Relaxed structures: Sc2RuZn4

In Sc2RuZn4, one Zn atom in 16 was replaced by Cu, Ga or Cd. All runs used one cell of 28 atoms, in which the atoms and the lattice relaxed.

Sc2RuZn4 (P4/nmm), relaxed in PBEsol:
{"group": "P4/nmm", "origin": 2, "cell": {"a": 6.688, "c": 4.904}, "sites": [["Ru", "2b", 0.25, 0.75, 0.5], ["Sc", "2a", 0.25, 0.75, 0], ["Sc", "2c", 0.25, 0.25, 0.753], ["Zn", "8j", 0.0587, 0.0587, 0.2698]]}

Sc2RuZn4 (P4/nmm), relaxed in r2SCAN+rVV10:
{"group": "P4/nmm", "origin": 2, "cell": {"a": 6.715, "c": 4.909}, "sites": [["Ru", "2b", 0.25, 0.75, 0.5], ["Sc", "2a", 0.25, 0.75, 0], ["Sc", "2c", 0.25, 0.25, 0.7537], ["Zn", "8j", 0.0592, 0.0592, 0.2706]]}

Sc2RuZn4 (P4/nmm), relaxed in HSE06:
{"group": "P4/nmm", "origin": 2, "cell": {"a": 6.797, "c": 4.925}, "sites": [["Ru", "2b", 0.25, 0.75, 0.5], ["Sc", "2a", 0.25, 0.75, 0], ["Sc", "2c", 0.25, 0.25, 0.7521], ["Zn", "8j", 0.0585, 0.0585, 0.2708]]}

Sc2RuZn4 (P4/nmm), relaxed in HSE03:
{"group": "P4/nmm", "origin": 2, "cell": {"a": 6.798, "c": 4.939}, "sites": [["Ru", "2b", 0.25, 0.75, 0.5], ["Sc", "2a", 0.25, 0.75, 0], ["Sc", "2c", 0.25, 0.25, 0.7527], ["Zn", "8j", 0.0584, 0.0584, 0.271]]}

Cu substituting for Zn in Sc2RuZn4 (P4/nmm), 1 in 16, relaxed in r2SCAN:
28
Lattice="6.7298 -0.0088 4.911 -0.0088 6.7298 4.911 -6.7361 0.0025 4.9195" pbc="T T T"
Zn -2.068 1.301 3.583
Zn 2.078 1.278 3.578
Sc 0.034 3.403 3.7
Zn -1.299 2.07 6.232
Zn 1.281 2.071 6.242
Zn 5.429 2.06 6.23
Zn -1.298 4.65 6.242
Zn 1.284 4.653 6.231
Zn -5.462 2.089 6.251
Ru -0.019 0.002 7.369
Ru -3.368 3.35 7.369
Ru 3.355 3.357 7.362
Ru -0.012 6.724 7.362
Zn -2.087 1.283 8.501
Zn 2.076 1.254 8.486
Zn -2.115 5.446 8.486
Zn 2.07 5.439 8.492
Zn 4.639 5.438 8.489
Sc -0.013 3.357 8.614
Cu -4.645 5.463 8.563
Sc -3.391 3.392 9.814
Sc 3.345 3.358 9.823
Sc -6.716 6.717 9.814
Sc -0.012 6.715 9.823
Sc -3.394 6.714 11.011
Sc 3.331 6.7 11.07
Zn -1.289 4.637 11.162
Zn 1.302 4.671 11.224

Cu substituting for Zn in Sc2RuZn4 (P4/nmm), 1 in 16, relaxed in PBEsol:
28
Lattice="6.6795 -0.008 4.8865 -0.008 6.6795 4.8865 -6.6857 0.0018 4.8948" pbc="T T T"
Zn -2.049 1.295 3.572
Zn 2.06 1.271 3.567
Sc 0.035 3.379 3.677
Zn 5.386 2.043 6.193
Zn -5.418 2.07 6.213
Zn -1.291 2.053 6.195
Zn 1.274 2.053 6.205
Zn -1.291 4.618 6.205
Zn 1.276 4.62 6.195
Ru -0.018 0.001 7.333
Ru -3.343 3.325 7.333
Ru 3.331 3.332 7.325
Ru -0.011 6.675 7.325
Zn 2.06 1.248 8.45
Zn -2.068 1.275 8.465
Cu -4.614 5.417 8.521
Zn -2.096 5.404 8.45
Zn 2.052 5.396 8.456
Zn 4.607 5.395 8.454
Sc -0.012 3.332 8.568
Sc 3.321 3.333 9.774
Sc -3.365 3.366 9.766
Sc -6.665 6.666 9.766
Sc -0.011 6.664 9.774
Sc -3.368 6.664 10.96
Sc 3.308 6.651 11.018
Zn -1.282 4.606 11.1
Zn 1.294 4.638 11.158

Cu substituting for Zn in Sc2RuZn4 (P4/nmm), 1 in 16, relaxed in r2SCAN+rVV10:
28
Lattice="6.7037 -0.0081 4.8932 -0.0081 6.7037 4.8932 -6.7098 0.002 4.9014" pbc="T T T"
Zn -2.06 1.296 3.572
Zn 2.069 1.274 3.568
Sc 0.033 3.389 3.685
Zn -5.439 2.08 6.225
Zn -1.294 2.062 6.208
Zn 1.277 2.062 6.216
Zn 5.408 2.052 6.204
Zn -1.294 4.633 6.216
Zn 1.279 4.635 6.208
Ru -0.018 0.002 7.342
Ru -3.354 3.337 7.342
Ru 3.343 3.344 7.335
Ru -0.012 6.698 7.335
Zn -2.078 1.278 8.473
Zn 2.068 1.251 8.458
Cu -4.627 5.44 8.531
Zn -2.105 5.424 8.458
Zn 2.062 5.418 8.464
Zn 4.622 5.417 8.462
Sc -0.012 3.344 8.582
Sc 3.333 3.345 9.787
Sc -3.377 3.378 9.778
Sc -6.689 6.691 9.778
Sc -0.011 6.689 9.787
Sc -3.379 6.688 10.974
Sc 3.32 6.676 11.03
Zn -1.284 4.62 11.118
Zn 1.297 4.653 11.178

Cu substituting for Zn in Sc2RuZn4 (P4/nmm), 1 in 16, relaxed in HSE06:
28
Lattice="6.7813 -0.0108 4.9163 -0.0108 6.7813 4.9163 -6.7892 0.0029 4.927" pbc="T T T"
Zn -2.08 1.316 3.587
Zn 2.085 1.293 3.581
Sc 0.033 3.429 3.7
Zn -1.317 2.079 6.241
Zn 1.295 2.081 6.248
Zn 5.464 2.068 6.235
Zn -1.315 4.691 6.248
Zn 1.298 4.694 6.239
Zn -5.501 2.101 6.258
Ru -0.024 0.003 7.375
Ru -3.393 3.372 7.375
Ru 3.378 3.381 7.37
Ru -0.015 6.774 7.37
Zn -2.099 1.297 8.513
Zn 2.083 1.268 8.495
Zn -2.128 5.479 8.495
Zn 2.077 5.473 8.506
Zn 4.678 5.471 8.497
Sc -0.015 3.381 8.619
Cu -4.686 5.502 8.583
Sc -3.42 3.416 9.825
Sc 3.37 3.38 9.835
Sc -6.772 6.768 9.825
Sc -0.016 6.766 9.835
Sc -3.423 6.765 11.034
Sc 3.355 6.751 11.087
Zn -1.306 4.677 11.174
Zn 1.321 4.717 11.243

Cu substituting for Zn in Sc2RuZn4 (P4/nmm), 1 in 16, relaxed in HSE03:
28
Lattice="6.7859 -0.0106 4.9242 -0.0106 6.7859 4.9242 -6.7938 0.0028 4.9348" pbc="T T T"
Zn -2.081 1.317 3.593
Zn 2.087 1.294 3.586
Sc 0.033 3.431 3.708
Zn 5.468 2.07 6.245
Zn 1.299 4.697 6.249
Zn -5.505 2.102 6.268
Zn -1.317 2.081 6.251
Zn 1.296 2.082 6.258
Zn -1.316 4.694 6.258
Ru -0.024 0.003 7.387
Ru -3.396 3.374 7.387
Ru 3.381 3.383 7.382
Ru -0.015 6.779 7.382
Zn -2.1 1.298 8.527
Zn 2.085 1.269 8.509
Zn -2.13 5.483 8.509
Zn 2.079 5.477 8.518
Zn 4.681 5.475 8.511
Sc -0.015 3.383 8.635
Cu -4.689 5.506 8.596
Sc -3.422 3.418 9.84
Sc -6.776 6.773 9.84
Sc 3.372 3.383 9.851
Sc -0.015 6.77 9.851
Sc -3.425 6.77 11.05
Sc 3.358 6.756 11.102
Zn -1.306 4.68 11.192
Zn 1.322 4.72 11.263

Ga substituting for Zn in Sc2RuZn4 (P4/nmm), 1 in 16, relaxed in r2SCAN:
28
Lattice="6.7285 0.0173 4.9752 0.0173 6.7285 4.9752 -6.7209 -0.0097 4.9647" pbc="T T T"
Ru 0.002 0.004 2.488
Zn -2.071 1.284 3.606
Zn 2.086 1.296 3.622
Sc 0.001 3.357 3.759
Sc 0 0.017 4.966
Sc -3.338 3.356 4.966
Sc 3.372 3.368 4.99
Sc 0.012 6.727 4.99
Sc -3.355 0.001 6.182
Sc 3.379 0.024 6.158
Zn -5.424 2.062 6.315
Zn -1.276 2.08 6.337
Zn 1.289 2.085 6.328
Zn 5.46 2.104 6.326
Zn -1.271 4.645 6.328
Zn 1.286 4.642 6.367
Ru -3.367 3.386 7.461
Ru 3.377 3.375 7.463
Ga -4.647 5.419 8.547
Zn -2.069 1.287 8.587
Zn 2.093 1.304 8.602
Zn -2.051 5.448 8.602
Zn 2.102 5.458 8.603
Zn 4.669 5.459 8.598
Sc 0.012 3.367 8.742
Zn 1.28 4.636 11.234
Zn -1.276 4.66 11.29
Ru 0.048 6.717 12.436

Ga substituting for Zn in Sc2RuZn4 (P4/nmm), 1 in 16, relaxed in PBEsol:
28
Lattice="6.6822 0.0164 4.9433 0.0164 6.6822 4.9433 -6.6742 -0.0084 4.9324" pbc="T T T"
Sc -0.006 0 0.015
Ru 0.003 0.004 2.473
Zn -2.056 1.277 3.593
Zn 2.068 1.291 3.607
Sc -0.001 3.332 3.728
Sc 0.001 0.017 4.935
Sc -3.316 3.334 4.935
Sc 3.349 3.343 4.958
Sc -3.332 0.001 6.149
Sc 3.355 0.022 6.126
Zn -5.384 2.046 6.266
Zn -1.27 2.063 6.287
Zn 1.284 2.068 6.279
Zn 5.418 2.086 6.278
Zn -1.265 4.617 6.279
Zn 1.281 4.614 6.313
Ru -3.344 3.363 7.412
Ru 3.354 3.352 7.416
Zn -2.051 1.282 8.54
Ga -4.619 5.38 8.502
Zn 4.64 5.418 8.55
Zn 2.074 1.3 8.555
Zn -2.033 5.407 8.555
Zn 2.084 5.417 8.555
Sc 0.012 3.345 8.678
Zn -1.27 4.631 11.21
Zn 1.274 4.607 11.154
Ru 0.047 6.672 12.355

Ga substituting for Zn in Sc2RuZn4 (P4/nmm), 1 in 16, relaxed in r2SCAN+rVV10:
28
Lattice="6.7036 0.0165 4.9555 0.0165 6.7036 4.9555 -6.696 -0.0089 4.945" pbc="T T T"
Sc -0.006 0 0.015
Ru 0.002 0.004 2.479
Zn -2.064 1.28 3.596
Zn 2.078 1.291 3.611
Sc 0 3.344 3.741
Sc 0.001 0.017 4.947
Sc -3.327 3.344 4.947
Sc 3.36 3.354 4.97
Sc 3.367 0.023 6.138
Sc -3.342 0.001 6.161
Zn -5.404 2.055 6.287
Zn -1.271 2.072 6.308
Zn 1.284 2.077 6.3
Zn 5.44 2.096 6.299
Zn -1.266 4.628 6.3
Zn 1.281 4.625 6.336
Ru -3.355 3.374 7.431
Ru 3.364 3.362 7.434
Ga -4.63 5.401 8.518
Zn -2.061 1.282 8.555
Zn 2.084 1.3 8.571
Zn -2.044 5.428 8.571
Zn 2.094 5.438 8.571
Zn 4.651 5.438 8.566
Sc 0.011 3.355 8.703
Zn -1.272 4.643 11.243
Zn 1.275 4.618 11.188
Ru 0.047 6.692 12.386

Ga substituting for Zn in Sc2RuZn4 (P4/nmm), 1 in 16, relaxed in HSE06:
28
Lattice="6.7794 0.0192 4.9806 0.0192 6.7794 4.9806 -6.7708 -0.0106 4.9689" pbc="T T T"
Ru 0.001 0.003 2.491
Zn -2.076 1.304 3.611
Zn 2.097 1.312 3.63
Sc 0.007 3.387 3.753
Sc 0.002 0.015 4.971
Sc -3.365 3.382 4.971
Sc 3.397 3.397 4.996
Sc 0.017 6.777 4.996
Sc -3.379 0.001 6.195
Sc 3.405 0.025 6.179
Zn -5.459 2.07 6.321
Zn -1.291 2.089 6.34
Zn 1.305 2.095 6.333
Zn 5.497 2.117 6.33
Zn -1.285 4.685 6.333
Zn 1.303 4.683 6.368
Ru -3.395 3.415 7.47
Ru 3.402 3.4 7.472
Zn -2.078 1.302 8.598
Zn 2.106 1.317 8.611
Ga -4.685 5.456 8.554
Zn -2.063 5.486 8.611
Zn 2.116 5.496 8.61
Zn 4.711 5.497 8.611
Sc 0.014 3.394 8.74
Zn 1.294 4.675 11.247
Zn -1.291 4.701 11.302
Ru 0.054 6.764 12.45

Ga substituting for Zn in Sc2RuZn4 (P4/nmm), 1 in 16, relaxed in HSE03:
28
Lattice="6.7824 0.0191 4.9912 0.0191 6.7824 4.9912 -6.7738 -0.0105 4.9794" pbc="T T T"
Ru 0.001 0.003 2.496
Zn -2.077 1.304 3.618
Zn 2.098 1.313 3.637
Sc 0.007 3.388 3.763
Sc 0.001 0.016 4.981
Sc -3.366 3.383 4.981
Sc 3.398 3.399 5.006
Sc 0.017 6.78 5.006
Sc -3.381 0.001 6.206
Sc 3.406 0.024 6.19
Zn -5.461 2.07 6.335
Zn 1.306 2.095 6.347
Zn 5.498 2.117 6.344
Zn -1.286 4.688 6.347
Zn -1.292 2.09 6.354
Zn 1.304 4.686 6.383
Ru -3.397 3.417 7.486
Ru 3.404 3.402 7.487
Zn -2.078 1.304 8.617
Zn 2.107 1.319 8.629
Ga -4.688 5.457 8.571
Zn -2.063 5.488 8.629
Zn 2.116 5.498 8.629
Zn 4.714 5.499 8.628
Sc 0.014 3.396 8.76
Zn -1.292 4.704 11.326
Zn 1.296 4.677 11.27
Ru 0.054 6.767 12.477

Cd substituting for Zn in Sc2RuZn4 (P4/nmm), 1 in 16, relaxed in r2SCAN:
28
Lattice="6.7836 -0.0197 4.9428 -0.0197 6.7836 4.9428 -6.779 0.0243 4.9365" pbc="T T T"
Ru 0.006 0.007 2.467
Zn -2.136 1.265 3.607
Zn 2.088 1.292 3.596
Sc -0.053 3.349 3.727
Sc 0.004 0.011 4.942
Sc -3.39 3.406 4.942
Sc 6.737 0.018 4.956
Sc 3.419 3.335 4.956
Sc 3.406 0.004 6.126
Sc -3.367 0.035 6.198
Zn -5.491 2.126 6.277
Zn -1.289 2.112 6.265
Zn 1.287 2.105 6.268
Zn 5.485 2.084 6.315
Zn -1.297 4.688 6.268
Zn 1.289 4.691 6.298
Ru -0.047 0.036 7.389
Ru -3.366 3.355 7.389
Ru 3.389 3.388 7.41
Zn -2.105 1.297 8.528
Zn 2.049 1.37 8.535
Zn -2.032 5.451 8.535
Zn 4.674 5.47 8.539
Cd -4.681 5.524 8.599
Zn 2.081 5.483 8.553
Sc -0.014 3.388 8.665
Zn -1.295 4.695 11.219
Zn 1.276 4.678 11.174

Cd substituting for Zn in Sc2RuZn4 (P4/nmm), 1 in 16, relaxed in PBEsol:
28
Lattice="6.7303 -0.0196 4.9184 -0.0196 6.7303 4.9184 -6.7266 0.0233 4.9132" pbc="T T T"
Ru 0.005 0.007 2.456
Zn -2.116 1.259 3.595
Zn 2.068 1.285 3.586
Sc -0.051 3.324 3.702
Sc 0.004 0.011 4.918
Sc 6.685 0.016 4.932
Sc 3.391 3.31 4.932
Sc -3.364 3.379 4.918
Sc 3.378 0.003 6.103
Sc -3.342 0.033 6.171
Zn -5.445 2.105 6.24
Zn -1.283 2.092 6.227
Zn 1.28 2.084 6.231
Zn -1.291 4.655 6.231
Zn 5.44 2.065 6.277
Zn 1.281 4.656 6.262
Ru -0.045 0.034 7.354
Ru -3.341 3.33 7.354
Ru 3.362 3.361 7.374
Zn -2.086 1.289 8.493
Zn 2.029 1.361 8.501
Zn -2.014 5.404 8.501
Zn 2.062 5.437 8.517
Zn 4.64 5.424 8.504
Sc -0.015 3.36 8.618
Cd -4.647 5.478 8.562
Zn 1.269 4.644 11.116
Zn -1.29 4.661 11.158

Cd substituting for Zn in Sc2RuZn4 (P4/nmm), 1 in 16, relaxed in r2SCAN+rVV10:
28
Lattice="6.7569 -0.0194 4.9241 -0.0194 6.7569 4.9241 -6.7524 0.024 4.9178" pbc="T T T"
Ru 0.006 0.006 2.458
Zn -2.128 1.26 3.596
Zn 2.08 1.287 3.586
Sc -0.051 3.337 3.709
Sc 0.004 0.011 4.923
Sc 6.711 0.017 4.937
Sc 3.405 3.322 4.937
Sc -3.377 3.392 4.923
Sc 3.392 0.004 6.107
Sc -3.354 0.034 6.176
Zn -5.469 2.118 6.25
Zn -1.284 2.104 6.239
Zn 1.282 2.096 6.241
Zn -1.292 4.67 6.241
Zn 5.464 2.076 6.288
Zn 1.283 4.672 6.272
Ru -0.046 0.035 7.361
Ru -3.353 3.343 7.361
Ru 3.375 3.375 7.382
Zn -2.097 1.291 8.499
Zn 2.041 1.364 8.506
Zn -2.024 5.429 8.506
Zn 4.656 5.448 8.51
Zn 2.073 5.462 8.523
Sc -0.013 3.375 8.629
Cd -4.662 5.502 8.569
Zn 1.271 4.66 11.13
Zn -1.29 4.676 11.174

Cd substituting for Zn in Sc2RuZn4 (P4/nmm), 1 in 16, relaxed in HSE06:
28
Lattice="6.8377 -0.0194 4.9397 -0.0194 6.8377 4.9397 -6.8339 0.0232 4.9345" pbc="T T T"
Ru 0.004 0.006 2.465
Zn -2.147 1.282 3.606
Zn 2.099 1.307 3.596
Sc -0.048 3.38 3.715
Sc 0.002 0.01 4.941
Sc -3.418 3.43 4.941
Sc 6.795 0.015 4.953
Sc 3.444 3.366 4.953
Sc 3.433 0.005 6.133
Sc -3.395 0.033 6.202
Zn -5.532 2.138 6.273
Zn -1.306 2.123 6.263
Zn 1.3 2.117 6.261
Zn 5.524 2.095 6.307
Zn -1.312 4.728 6.261
Zn 1.304 4.732 6.294
Ru -0.046 0.034 7.385
Ru -3.395 3.382 7.385
Ru 3.415 3.413 7.405
Zn -2.117 1.312 8.526
Zn 2.062 1.379 8.531
Zn -2.049 5.491 8.531
Zn 4.716 5.508 8.535
Zn 2.095 5.523 8.551
Cd -4.719 5.567 8.592
Sc -0.013 3.416 8.652
Zn -1.31 4.734 11.212
Zn 1.291 4.719 11.172

Cd substituting for Zn in Sc2RuZn4 (P4/nmm), 1 in 16, relaxed in HSE03:
28
Lattice="6.8393 -0.0194 4.9537 -0.0194 6.8393 4.9537 -6.8353 0.0234 4.9483" pbc="T T T"
Ru 0.004 0.006 2.472
Zn -2.147 1.283 3.616
Zn 2.099 1.308 3.605
Sc -0.049 3.38 3.728
Sc 0.002 0.011 4.954
Sc 6.796 0.016 4.967
Sc -3.419 3.431 4.954
Sc 3.445 3.366 4.967
Sc 3.434 0.005 6.147
Sc -3.396 0.034 6.216
Zn -5.532 2.137 6.291
Zn -1.307 2.123 6.281
Zn 1.301 2.116 6.28
Zn 5.525 2.095 6.326
Zn -1.313 4.731 6.28
Zn 1.305 4.734 6.312
Ru -0.046 0.034 7.406
Ru -3.395 3.383 7.406
Ru 3.416 3.414 7.426
Zn -2.117 1.313 8.549
Zn 2.062 1.38 8.555
Zn -2.049 5.491 8.555
Zn 2.094 5.524 8.574
Zn 4.718 5.509 8.559
Cd -4.721 5.567 8.616
Sc -0.013 3.416 8.679
Zn -1.312 4.737 11.244
Zn 1.292 4.722 11.203
